Relaxed structures: amorphous SiO2/HfO2 with an oxide layer of 50% Sc and 50% Ti

Each slab has the added oxide between SiO2 below and HfO2 above. Learned potentials melted, quenched and relaxed it. DFT then relaxed only its middle, for up to 12 steps.

A slab (Hf24O110Sc4Si24Ti4), relaxed in r2SCAN:
166
Lattice="10.5 0 0 0 10.5 0 0 0 29" pbc="T T F"
O 9.98 6.447 5.192
O 8.835 9.25 5.212
O 1.002 4.284 5.538
O 8.344 1.584 5.619
Si 9.176 7.733 5.83
O 8.813 4.104 5.933
O 4.013 0.08 5.993
O 3.7 4.014 5.955
Si 10.143 5.045 6.032
O 7.734 7.048 6.022
O 5.351 8.254 5.986
Si 8.335 0.041 6.141
O 2.123 1.965 6.059
O 6.27 3.27 6.204
Si 2.203 3.553 6.364
O 1.362 9.98 6.417
Si 7.845 2.907 6.454
O 6.756 10.362 6.481
Si 2.582 0.539 6.646
O 5.545 5.747 6.574
Si 5.262 9.753 6.609
Si 6.294 7.138 6.703
Si 5.084 4.227 6.772
O 10.095 8.07 7.127
O 9.394 0.018 7.396
Si 0.196 9.522 7.482
O 10.331 5.324 7.634
O 1.98 3.914 7.952
O 7.871 2.614 8.069
O 2.798 0.661 8.245
O 4.989 9.603 8.197
O 4.756 4.007 8.341
O 6.611 7.559 8.251
Si 0.583 4.335 8.681
O 10.26 2.956 8.854
O 0.914 9.46 8.931
Si 5.787 8.594 9.216
Si 8.854 2.401 9.342
Si 2.04 0.006 9.529
Si 3.922 3.776 9.681
O 9.063 0.947 10.052
O 0.088 5.13 10.066
O 4.698 7.816 10.14
O 6.738 9.453 10.202
O 4.451 2.402 10.328
O 2.878 4.645 10.368
O 1.159 1.01 10.47
O 8.532 3.422 10.533
O 3.093 9.819 10.486
Si 10.234 0.554 11.121
Si 9.497 4.579 11.151
Si 3.909 8.663 11.302
O 6.194 3.878 11.498
O 6.346 1.159 11.662
Si 5.411 2.464 11.662
O 10.234 9.554 11.707
Si 6.479 10.024 11.727
O 8.346 5.484 11.876
O 2.846 7.893 12.188
O 5.034 9.423 12.195
O 10.437 3.986 12.309
O 9.956 1.398 12.552
Si 7.042 4.756 12.588
Sc 1.036 8.268 12.69
O 7.636 9.602 12.732
O 4.519 2.617 12.992
O 6.019 5.913 13.089
Si 0.118 2.74 13.276
O 1.681 2.452 13.461
Sc 9.229 10.095 13.713
O 7.457 3.746 13.807
Ti 3.142 3.429 13.862
O 0.591 6.752 13.893
O 2.81 5.251 14.004
O 0.826 9.628 14.162
Si 5.891 6.505 14.591
O 8.12 0.942 14.735
O 9.95 3.04 14.718
Si 1.771 6.185 14.826
O 4.683 7.589 14.837
O 7.244 7.214 15.011
Ti 7.919 2.571 15.206
O 3.427 2.986 15.542
O 5.531 5.254 15.569
O 2.255 7.617 15.574
O 9.318 9.103 15.582
Hf 0.756 9.01 16.056
O 6.235 2.287 16.231
O 1.375 5.367 16.188
Ti 3.938 8.542 16.17
Sc 7.499 8.674 16.209
O 5.478 9.61 16.436
Sc 10.345 4.019 16.516
O 2.657 10.026 16.537
Hf 4.896 3.809 16.615
O 9.021 5.469 16.664
O 8.835 2.626 16.91
Hf 5.9 0.741 17.621
O 7.75 10.151 17.692
O 0.345 10.302 17.733
O 3.414 4.611 17.807
O 3.75 7.638 17.816
O 0.734 2.369 17.927
O 0.531 7.649 17.857
O 4.081 1.83 18.013
O 7.738 7.609 17.963
Hf 2.225 0.888 18.051
Ti 9.074 6.245 18.24
Hf 9.211 1.11 18.271
Hf 2.103 6.073 18.289
O 5.722 4.13 18.528
O 0.283 5.065 18.492
O 7.306 1.692 18.708
O 5.54 9.955 19.224
O 8.296 5.078 19.322
O 2.374 9.954 19.409
Hf 3.953 3.461 19.542
Hf 0.432 8.86 19.528
Hf 7.508 8.857 19.519
Hf 7.265 3.424 19.627
Hf 4.092 8.597 19.628
Hf 0.689 3.51 19.673
O 9.256 10.085 19.767
O 9.362 2.444 19.949
O 2.316 4.769 19.942
O 2.276 2.171 19.974
O 2.199 7.448 19.994
O 9.314 7.558 20.024
O 5.776 7.585 20.118
O 5.562 2.418 20.261
O 0.474 3.444 21.719
O 3.972 3.443 21.723
O 7.477 3.447 21.725
O 0.478 8.693 21.732
O 3.987 8.697 21.73
O 7.483 8.698 21.735
O 0.479 0.919 21.914
O 3.978 0.921 21.92
O 7.479 0.924 21.926
O 0.479 6.173 21.918
O 3.978 6.173 21.918
O 7.478 6.174 21.925
Hf 2.228 2.038 22.204
Hf 5.728 2.039 22.211
Hf 9.23 2.039 22.208
Hf 2.229 7.289 22.213
Hf 5.73 7.29 22.217
Hf 9.23 7.292 22.218
Hf 0.476 4.702 23.302
Hf 3.975 4.703 23.304
Hf 7.477 4.704 23.309
Hf 0.481 9.957 23.31
Hf 3.98 9.955 23.312
Hf 7.48 9.956 23.316
O 2.227 0.606 23.735
O 5.727 0.606 23.74
O 9.233 0.607 23.737
O 2.225 3.413 23.673
O 5.726 3.413 23.678
O 9.227 3.415 23.677
O 2.227 5.853 23.733
O 5.724 5.853 23.74
O 9.229 5.854 23.738
O 2.232 8.664 23.681
O 5.73 8.666 23.686
O 9.23 8.665 23.69

A slab (Hf24O110Sc4Si24Ti4), relaxed in r2SCAN:
166
Lattice="10.5 0 0 0 10.5 0 0 0 29" pbc="T T F"
O 6.786 10.088 5.364
O 1.712 0.873 5.493
O 9.535 0.22 5.57
O 4.285 0.281 5.558
O 4.627 8.132 5.624
O 7.779 2.079 5.924
O 3.583 2.873 5.916
O 4.343 5.45 5.871
O 2.183 6.984 5.939
Si 5.308 9.598 5.975
Si 8.001 0.454 6.102
Si 3.167 1.306 6.125
O 9.868 6.897 6.249
Si 0.483 0.132 6.304
Si 3.774 6.914 6.335
O 8.024 4.979 6.515
O 0.832 9.074 6.578
Si 4.42 4.039 6.699
Si 0.841 7.464 6.727
Si 7.532 3.424 6.848
O 5.934 3.531 6.906
Si 8.569 6.41 7.138
O 7.524 7.674 7.38
O 5.565 9.463 7.572
O 7.997 10.326 7.632
O 3.092 1.121 7.731
O 0.487 0.898 7.751
O 3.866 6.94 7.98
Si 7.041 9.083 8.134
O 8.294 2.97 8.199
O 3.903 4.361 8.213
O 1.005 6.893 8.251
O 9.058 6.115 8.649
Si 1.804 0.98 8.696
Si 3.947 5.738 9.086
Si 10.367 6.693 9.431
O 2.02 10.101 9.516
Si 8.346 2.48 9.741
O 5.494 5.891 9.673
O 6.908 8.92 9.713
O 1.758 2.185 9.772
O 9.372 1.203 9.924
O 10.282 8.133 10.177
O 3.002 5.74 10.386
O 6.933 2.015 10.49
O 4.332 9.311 10.576
O 8.991 3.581 10.693
O 10.447 5.643 10.652
Si 2.833 9.815 10.89
Si 5.872 9.02 10.963
Si 6.113 6.053 11.162
O 7.659 5.655 11.317
Si 2.066 2.15 11.383
Si 9.833 0.989 11.454
Si 9.184 4.973 11.49
O 2.871 0.755 11.695
O 2.923 3.471 11.704
O 5.931 7.58 11.709
Si 0.347 8.519 11.669
O 1.993 8.666 11.662
Si 3.302 5.042 11.841
O 6.397 10.256 11.845
O 10.352 10.054 11.904
Si 6.989 1.252 11.953
O 0.539 1.949 12.014
O 5.03 5.088 12.05
O 8.553 1.275 12.384
O 10.292 7.632 12.836
O 9.613 4.866 13.008
O 2.716 5.784 13.095
O 6.229 1.938 13.232
O 1.837 2.588 14.019
Sc 5.448 4.504 14.106
Sc 9.743 6.434 14.293
O 7.343 5.027 14.376
Hf 0.504 1.22 14.482
O 7.419 10.418 14.545
Si 6.27 1.031 14.655
O 4.326 3.169 14.904
O 4.858 6.195 14.931
Sc 2.819 6.59 14.929
O 4.826 0.374 14.99
O 9.487 2.221 15.025
O 8.242 7.583 15.15
O 0.137 9.761 15.385
O 0.845 7.03 15.507
O 2.905 8.627 15.473
Ti 2.714 3.061 15.568
Hf 8.292 3.697 15.636
Sc 8.63 9.474 15.709
O 6.756 2.064 15.839
O 2.203 4.822 15.89
Hf 6.617 6.693 15.89
O 9.632 5.099 16.027
O 1.606 1.389 16.082
O 5.668 8.442 16.226
Ti 4.314 9.604 16.207
O 6.424 4.638 16.523
Ti 1.209 8.709 16.768
Hf 0.759 5.569 17.174
O 3.147 2.78 17.514
O 2.848 9.939 17.544
O 8.236 10.494 17.454
O 2.318 6.992 17.576
O 8.221 3.239 17.699
O 10.22 7.586 17.698
O 0.593 3.357 17.813
O 7.37 6.537 17.815
O 5.255 0.284 17.872
Hf 6.838 1.466 17.859
O 0.454 10.066 18.022
Hf 1.502 1.476 18.086
Ti 6.586 4.715 18.32
O 5.795 2.979 18.802
O 4.924 5.323 18.76
O 10.325 5.347 19.041
O 4.928 8.26 19.006
Hf 8.905 6.832 19.079
Hf 3.873 3.445 19.204
Hf 9.585 3.428 19.206
Hf 3.53 6.86 19.197
Hf 9.29 10.37 19.207
Hf 3.979 9.94 19.263
O 10.467 1.583 19.479
O 7.878 1.376 19.653
O 2.883 1.495 19.677
O 7.913 4.941 19.72
O 2.631 4.984 19.721
O 8.311 8.63 19.714
O 2.529 8.56 19.808
O 3.891 3.278 21.362
O 9.142 3.274 21.359
O 3.892 6.777 21.361
O 9.141 6.773 21.359
O 3.891 10.275 21.361
O 9.14 10.273 21.36
O 1.363 3.274 21.558
O 6.613 3.273 21.556
O 1.363 6.776 21.556
O 6.612 6.773 21.555
O 1.363 10.276 21.557
O 6.612 10.274 21.555
Hf 2.475 1.525 21.846
Hf 7.725 1.524 21.841
Hf 2.476 5.027 21.845
Hf 7.726 5.024 21.842
Hf 2.477 8.526 21.844
Hf 7.725 8.524 21.842
Hf 5.14 3.274 22.947
Hf 10.388 3.273 22.945
Hf 5.139 6.773 22.945
Hf 10.388 6.773 22.945
Hf 5.139 10.273 22.946
Hf 10.389 10.273 22.946
O 3.842 1.527 23.32
O 9.091 1.526 23.317
O 3.842 5.03 23.321
O 9.092 5.025 23.318
O 3.842 8.527 23.32
O 9.091 8.524 23.317
O 1.034 1.523 23.369
O 6.284 1.523 23.368
O 1.032 5.024 23.367
O 6.284 5.023 23.367
O 1.034 8.524 23.369
O 6.285 8.523 23.365

A slab (Hf24O110Sc4Si24Ti4), relaxed in r2SCAN:
166
Lattice="10.5 0 0 0 10.5 0 0 0 29" pbc="T T F"
O 10.209 9.089 5.372
O 5.078 9.391 5.437
O 7.659 10.104 5.363
O 9.969 1.146 5.46
O 5.818 1.536 5.477
O 4.571 6.675 5.553
O 2.568 8.235 5.573
O 1.618 2.688 5.723
Si 6.171 0 5.939
O 4.926 4.071 5.924
Si 9.177 10.267 5.893
O 2.42 5.132 5.964
Si 4.148 8.184 6.027
O 7.561 3.459 6.112
Si 1.2 8.951 6.087
O 1.77 10.483 6.098
Si 0.911 1.338 6.229
Si 6.017 2.934 6.317
Si 4.015 5.354 6.342
Si 1.333 4.062 6.557
O 10.188 4.301 6.564
Si 8.727 3.839 7.201
O 0.701 8.116 7.391
O 9.097 10.41 7.533
O 6.209 0.022 7.569
O 4.386 8.223 7.65
O 0.667 1.459 7.829
O 5.759 2.565 7.887
O 4.184 5.686 7.95
O 1.819 3.884 8.079
O 8.077 5.046 8.062
O 8.884 2.545 8.175
Si 9.695 1.157 8.419
Si 5.887 1.155 8.678
Si 4.749 7.035 8.71
O 6.361 6.863 8.92
Si 0.97 7.788 8.925
O 1.369 6.223 9.149
O 2.18 8.808 9.323
Si 7.333 5.621 9.408
O 4.565 0.758 9.529
Si 1.66 4.656 9.46
O 7.019 1.326 9.831
O 9.807 0.719 9.942
O 10.268 8.15 9.938
O 6.239 4.586 10.092
O 4.111 7.387 10.188
O 0.486 3.903 10.289
O 3.018 4.39 10.295
O 8.422 5.911 10.572
Si 2.945 8.421 10.696
Si 4.227 0.659 11.109
Si 6.991 1.472 11.437
O 3.531 9.75 11.42
Si 9.805 0.634 11.542
O 3.404 1.972 11.528
Si 0.149 8.203 11.533
Si 3.214 3.59 11.687
Si 6.105 4.387 11.696
O 1.759 7.82 11.651
Si 0.343 3.539 11.876
O 5.662 0.631 11.984
O 8.233 0.63 12.026
O 6.899 2.976 11.984
O 10.455 9.748 12.044
O 0.017 1.96 12.117
O 4.593 4.219 12.261
Si 8.737 5.817 12.268
O 9.706 7.182 12.31
O 9.64 4.452 12.377
O 6.833 5.662 12.422
O 1.835 3.8 12.534
O 5.375 8.365 13.919
O 8.448 5.916 13.964
Sc 6.497 10.087 13.971
Ti 6.705 6.894 14.208
O 7.822 8.583 14.39
O 7.673 1.14 14.639
O 2.128 8.536 14.613
O 5.076 6.074 14.697
O 4.806 2.76 14.876
O 1.853 0.845 15.191
O 9.528 3.381 15.188
O 5.318 0.379 15.341
Hf 3.974 7.914 15.405
Ti 6.496 2.013 15.717
Ti 1.407 9.67 15.728
O 9.93 9.828 15.7
Sc 9.456 1.574 15.888
O 6.767 3.987 15.921
Hf 4.554 4.517 15.863
Hf 8.858 5.044 15.864
O 7.359 6.687 15.922
Ti 8.941 8.261 15.896
Hf 3.6 1.39 16.038
O 10.109 6.856 15.951
O 2.923 6.312 16.105
O 2.874 3.393 16.347
O 3.188 9.611 16.651
O 5.255 7.993 16.926
O 7.842 1.931 17.101
O 5.262 2.166 17.371
O 0.041 4.784 17.358
Hf 1.34 6.56 17.367
O 0.109 1.849 17.529
O 0.96 8.645 17.516
O 5.181 5.151 17.707
O 8.378 8.251 17.712
Hf 6.632 7.044 17.891
O 2.781 1.321 17.976
Hf 1.686 3.148 18.017
O 8.04 5.386 17.953
Sc 6.886 3.568 18.106
O 2.201 5.142 18.419
Hf 2.862 9.371 18.701
O 3.023 7.382 18.873
Hf 9.984 8.864 19.129
Sc 9.481 1.669 19.224
Hf 4.421 1.818 19.223
Hf 9.644 4.894 19.224
Hf 3.979 5.451 19.334
O 8.8 10.351 19.321
O 8.408 3.324 19.398
O 0.054 6.808 19.372
O 4.46 10.296 19.361
O 3.231 3.388 19.473
O 5.805 3.253 19.736
O 0.467 3.353 19.695
O 5.81 6.703 19.668
O 1.076 10.054 19.658
O 4.626 1.571 21.325
O 9.875 1.569 21.32
O 4.629 5.069 21.324
O 9.881 5.072 21.323
O 4.629 8.572 21.325
O 9.878 8.573 21.323
O 1.904 1.571 21.523
O 7.154 1.569 21.52
O 1.908 5.069 21.521
O 7.157 5.07 21.518
O 1.907 8.571 21.521
O 7.155 8.57 21.527
Hf 0.793 3.32 21.807
Hf 6.043 3.32 21.807
Hf 0.795 6.82 21.807
Hf 6.045 6.819 21.809
Hf 0.793 10.319 21.806
Hf 6.043 10.32 21.81
Hf 3.379 1.57 22.912
Hf 8.63 1.569 22.908
Hf 3.381 5.068 22.911
Hf 8.63 5.069 22.908
Hf 3.381 8.57 22.91
Hf 8.633 8.569 22.912
O 2.234 3.32 23.336
O 4.676 3.319 23.281
O 7.485 3.32 23.331
O 9.926 3.319 23.278
O 2.237 6.821 23.333
O 4.678 6.818 23.281
O 7.486 6.817 23.335
O 9.928 6.821 23.279
O 2.235 10.32 23.334
O 4.677 10.322 23.282
O 7.487 10.322 23.336
O 9.928 10.321 23.28

A slab (Hf24O110Sc4Si24Ti4), relaxed in r2SCAN:
166
Lattice="10.5 0 0 0 10.5 0 0 0 29" pbc="T T F"
O 7.376 3.233 5.145
O 6.539 0.26 5.553
Si 7.037 1.801 5.93
O 9.09 5.178 6.045
O 6.461 5.6 6.099
Si 7.638 4.477 6.186
O 8.537 1.467 6.458
O 10.352 9.984 6.515
O 4.227 7.091 6.559
O 6.605 8.215 6.618
O 0.634 2.072 6.738
O 5.668 2.308 6.67
O 10.481 7.232 6.773
Si 6.073 9.755 6.77
Si 5.798 6.813 6.928
O 4.453 9.65 6.907
Si 9.944 0.983 7.045
O 2.06 8.692 7.04
O 3.15 3.108 7.135
O 0.946 4.693 7.147
Si 10.15 5.696 7.17
Si 0.469 8.68 7.29
Si 3.575 8.362 7.377
Si 1.544 3.213 7.476
O 7.687 3.846 7.684
Si 4.573 2.698 7.796
O 6.627 10.364 8.185
O 5.784 6.479 8.535
O 9.738 0.863 8.645
O 5.279 3.87 8.71
O 9.519 5.755 8.664
O 4.537 1.378 8.752
O 0.088 8.867 8.872
O 3.736 7.984 8.966
O 1.504 2.949 9.064
Si 6.876 3.673 9.068
Si 5.978 0.838 9.317
O 6.974 2.119 9.542
Si 4.852 7.04 9.721
Si 9.915 10.105 9.671
O 7.482 4.719 10.107
Si 9.038 5.183 10.112
O 8.447 9.524 10.069
O 9.901 3.858 10.394
Si 0.973 3.515 10.481
O 4.177 5.84 10.547
O 5.868 0.081 10.731
O 5.869 7.789 10.73
O 1.736 4.931 10.817
Ti 6.979 9.191 11.019
O 0.31 10.474 10.954
O 9.08 6.179 11.419
O 1.242 2.446 11.631
Si 3.153 5.164 11.579
O 3.577 3.75 12.221
Si 0.3 0.185 12.581
O 7.772 9.202 12.646
O 2.939 6.287 12.788
Si 8.655 5.851 12.968
O 9.412 0.835 13.053
Ti 2.421 2.529 13.103
O 7.071 5.507 13.109
O 0.099 9.079 13.16
O 1.687 0.596 13.347
O 4.242 8.754 13.415
Si 9.053 8.82 13.587
O 9.567 4.805 13.713
Si 3.747 7.259 13.847
O 5.655 0.613 13.935
O 8.892 7.219 13.896
O 1.575 3.706 14.139
Sc 7.795 0.814 14.254
O 4.993 6.386 14.397
Si 6.189 5.28 14.485
Si 4.994 9.744 14.537
O 3.484 2.116 14.638
O 8.047 2.656 14.716
O 5.614 3.808 14.766
Sc 1.497 5.672 14.769
O 2.466 7.552 14.833
O 8.605 9.461 14.986
O 6.104 8.795 15.19
Sc 1.909 9.567 15.218
Ti 5.228 2.12 15.358
Hf 9.175 3.949 15.545
O 3.821 10.201 15.6
O 7.296 5.641 15.687
O 2.994 5.015 15.921
O 0.336 10.471 15.877
O 0.159 2.629 16.015
Hf 7.614 7.858 16.045
O 6.655 1.082 16.139
Sc 2.312 3.093 16.065
O 0.107 5.439 16.121
Si 0.128 1.206 16.848
O 4.366 2.209 17.033
O 6.143 7.308 17.376
O 2.184 9.304 17.388
O 1.665 1.458 17.539
O 8.291 9.116 17.474
O 8.612 4.093 17.558
O 8.879 6.709 17.643
O 9.195 1.271 17.652
O 5.308 4.631 17.814
O 1.679 6.671 17.809
Hf 3.535 0.236 17.885
Hf 7.256 0.313 17.859
O 1.771 4.098 17.872
Hf 3.37 5.482 17.921
O 5.38 9.934 17.921
Hf 7.127 5.581 18.1
Ti 0.092 5.688 18.102
O 6.943 1.912 19.043
O 3.829 7.121 19.017
Hf 1.759 8.305 19.134
Hf 8.891 2.876 19.239
Hf 5.221 3.082 19.178
Hf 5.492 8.272 19.165
Hf 1.783 2.735 19.346
Hf 8.891 8.209 19.251
O 3.609 1.743 19.374
O 0.039 6.989 19.478
O 10.381 4.431 19.561
O 7.124 7.012 19.602
O 0.071 9.466 19.585
O 3.433 9.607 19.636
O 0.058 1.905 19.669
O 3.539 4.334 19.666
O 7.072 4.307 19.698
O 7.192 9.643 19.688
O 1.812 3.217 21.321
O 5.306 3.217 21.32
O 8.809 3.222 21.315
O 1.807 8.468 21.318
O 5.315 8.469 21.316
O 8.806 8.47 21.318
O 1.808 0.493 21.518
O 5.312 0.493 21.512
O 8.81 0.498 21.503
O 1.812 5.742 21.514
O 5.309 5.745 21.51
O 8.809 5.745 21.511
Hf 0.059 4.631 21.801
Hf 3.56 4.628 21.806
Hf 7.058 4.63 21.801
Hf 0.057 9.88 21.802
Hf 3.559 9.88 21.801
Hf 7.062 9.877 21.8
Hf 1.809 1.966 22.905
Hf 5.311 1.962 22.903
Hf 8.809 1.964 22.897
Hf 1.81 7.214 22.901
Hf 5.311 7.214 22.901
Hf 8.809 7.215 22.902
O 0.055 0.816 23.328
O 3.561 0.815 23.329
O 7.064 0.813 23.326
O 0.058 3.258 23.273
O 3.559 3.256 23.279
O 7.058 3.255 23.271
O 0.059 6.066 23.327
O 3.561 6.066 23.329
O 7.058 6.064 23.328
O 0.054 8.507 23.273
O 3.56 8.507 23.27
O 7.059 8.506 23.276

A slab (Hf24O110Sc4Si24Ti4), relaxed in r2SCAN:
166
Lattice="10.5 0 0 0 10.5 0 0 0 29" pbc="T T F"
O 6.931 1.698 5.311
O 6.355 4.455 5.54
O 7.755 9.486 5.535
O 8.863 3.273 5.66
O 6.727 7.056 5.81
O 9.401 7.14 5.898
Si 7.271 3.165 5.955
Si 6.895 0.259 6.112
O 0.881 2.665 6.148
O 5.298 10.439 6.115
O 4.234 6.1 6.225
Si 8.002 7.991 6.197
Si 5.842 5.8 6.356
O 1.516 6.285 6.364
O 3.029 1.208 6.733
Si 10.006 3.238 6.797
O 3.01 3.944 6.755
Si 2.876 5.554 6.949
Si 10.464 6.344 6.904
Si 2.219 2.569 7.067
O 10.113 4.796 7.243
Si 4.367 0.51 7.318
O 7.133 3.147 7.568
O 7.339 0.576 7.671
O 8.03 8.326 7.781
O 6.109 5.636 7.943
O 9.803 2.257 8.116
O 5.075 1.674 8.221
O 10.271 7.116 8.328
O 4.183 9.731 8.28
Si 6.678 1.872 8.438
O 2.779 5.827 8.548
O 1.797 2.549 8.647
Si 8.895 7.682 8.986
Si 0.377 2.235 9.309
Si 6.38 6.296 9.404
O 5.533 7.694 9.44
O 7.98 6.479 9.549
Si 4.364 8.818 9.595
O 6.991 2.188 9.947
O 2.954 8.064 9.87
Si 2.662 6.478 10.03
O 0.412 0.876 10.197
O 9.118 8.685 10.229
O 0.08 3.457 10.335
O 1.171 6.196 10.633
O 6.039 5.414 10.725
O 4.753 9.761 10.833
O 3.642 5.917 11.184
O 8.593 0.84 11.397
Si 7.348 1.854 11.473
Si 10.166 0.729 11.639
Si 0.852 3.404 11.748
O 2.414 3.433 11.742
Si 9.181 8.578 11.858
Si 5.014 5.58 11.979
Si 0.616 6.286 12.141
Si 4.75 0.138 12.18
O 6.107 1.06 12.158
O 9.761 7.114 12.248
O 3.475 1.107 12.299
O 10.286 9.741 12.272
O 7.698 3.138 12.354
O 0.177 2.072 12.511
O 0.26 4.694 12.636
O 7.763 8.659 12.639
O 4.88 4.195 12.874
O 1.761 7.025 13.024
O 5.41 6.668 13.149
Ti 3.558 2.789 13.151
O 4.873 9.612 13.462
Ti 9.256 3.478 13.833
Ti 6.388 8.521 13.872
Sc 6.597 2.956 14.244
O 4.774 2.026 14.321
O 8.125 4.603 14.279
O 8.495 1.917 14.362
O 2.412 3.352 14.493
Si 1.891 6.969 14.635
O 6.834 9.878 14.959
O 3.056 5.955 15.126
O 0.567 6.136 15.094
Sc 5.127 5.893 15.164
O 10.479 10.191 15.227
O 2.117 8.398 15.35
Ti 1.381 4.484 15.441
O 2.791 0.315 15.517
Sc 4.886 0.445 15.55
O 10.349 3.475 15.518
O 6.305 7.501 15.493
Sc 8.496 0.361 15.586
O 6.059 4.25 15.682
Si 1.479 9.947 15.688
O 6.638 1.642 16.074
O 4.801 9.43 17.218
O 8.931 1.326 17.315
O 1.544 4.327 17.28
O 8.313 9.354 17.275
O 1.264 9.553 17.332
Hf 6.294 3.104 17.41
O 4.679 6.862 17.381
O 4.509 1.607 17.457
O 8.213 3.893 17.541
O 4.505 4.164 17.539
O 8.342 6.855 17.53
O 1.307 1.786 17.593
Hf 10.04 2.974 17.609
O 1.26 7.072 17.608
Hf 6.565 8.111 17.554
Hf 3.059 8.209 17.731
Hf 9.972 8.15 17.861
Hf 2.99 2.933 18.004
Hf 8.284 0.324 18.945
Hf 4.843 0.268 18.957
Hf 1.231 0.374 19.026
Hf 8.22 5.428 18.965
Hf 1.287 5.623 19.035
Hf 4.732 5.565 19.01
O 6.55 9.623 19.044
O 10.118 4.456 19.05
O 3.042 9.669 19.119
O 6.572 1.665 19.248
O 6.428 4.454 19.152
O 10.026 9.638 19.217
O 6.468 6.965 19.332
O 2.921 4.416 19.424
O 3.06 6.999 19.418
O 3.016 1.649 19.538
O 10.026 1.725 19.482
O 10.015 6.95 19.486
O 1.272 0.562 21.115
O 4.775 0.563 21.115
O 8.27 0.557 21.112
O 1.266 5.811 21.113
O 4.773 5.813 21.11
O 8.276 5.806 21.111
O 1.273 3.087 21.304
O 4.772 3.089 21.301
O 8.272 3.082 21.307
O 1.272 8.337 21.304
O 4.772 8.339 21.302
O 8.274 8.334 21.304
Hf 3.022 1.972 21.596
Hf 6.521 1.969 21.597
Hf 10.023 1.969 21.596
Hf 3.021 7.223 21.593
Hf 6.521 7.221 21.592
Hf 10.022 7.217 21.597
Hf 1.272 4.555 22.695
Hf 4.772 4.556 22.692
Hf 8.272 4.554 22.695
Hf 1.273 9.804 22.697
Hf 4.773 9.806 22.695
Hf 8.272 9.803 22.695
O 3.022 0.597 23.067
O 6.523 0.596 23.071
O 10.02 0.594 23.067
O 3.023 3.406 23.121
O 6.519 3.407 23.122
O 10.024 3.404 23.122
O 3.021 5.847 23.063
O 6.522 5.848 23.063
O 10.019 5.845 23.072
O 3.023 8.655 23.123
O 6.521 8.655 23.119
O 10.023 8.653 23.123
